Relaxed structures from a DFT study of gaseous Mg(NHMe)2; name: bis(methylamido)magnesium

They can include metastable forms and fragments. An ion may have rearranged or come apart. Learned potentials proposed many of the starting structures.

The neutral form of Mg(NHMe)2 (2 C, 8 H, 1 Mg and 2 N atoms, singlet), relaxed in ωB97X-D3(BJ):
13
pbc="F F F"
Mg -0.069 0.025 -0.526
C -1.554 -2.439 0.384
N -1.501 -1.206 -0.388
H -2.349 -2.44 1.155
H -0.602 -2.598 0.923
H -1.709 -3.341 -0.241
H -2.377 -1.072 -0.876
C 1.63 2.412 0.2
N 1.366 1.254 -0.642
H 1.634 3.369 -0.359
H 2.594 2.35 0.742
H 0.848 2.512 0.974
H 2.088 1.173 -1.346

The cation of Mg(NHMe)2 (2 C, 8 H, 1 Mg and 2 N atoms, charge +1, doublet), relaxed in ωB97X-D3(BJ):
13
pbc="F F F"
Mg 0.178 0.006 -0.795
C -1.796 -2.156 0.37
N -1.149 -1.581 -0.772
H -2.896 -2.12 0.231
H -1.517 -1.651 1.304
H -1.548 -3.235 0.433
H -1.432 -2.075 -1.622
C 1.672 2.241 0.501
N 1.35 1.431 -0.677
H 1.418 3.305 0.357
H 2.741 2.182 0.769
H 1.103 1.893 1.38
H 1.876 1.759 -1.477

The anion of Mg(NHMe)2 (2 C, 8 H, 1 Mg and 2 N atoms, charge -1, doublet), relaxed in ωB97X-D3(BJ):
13
pbc="F F F"
Mg 1.536 -0.581 0.825
C -1.488 -1.142 0.878
N -0.13 -1.567 1.139
H -2.137 -1.098 1.783
H -2.037 -1.772 0.138
H -1.489 -0.118 0.46
H -0.13 -2.473 1.591
C 0.672 1.451 -1.316
N 1.631 1 -0.331
H 0.237 2.458 -1.112
H -0.186 0.755 -1.353
H 1.069 1.494 -2.357
H 2.451 1.594 -0.347
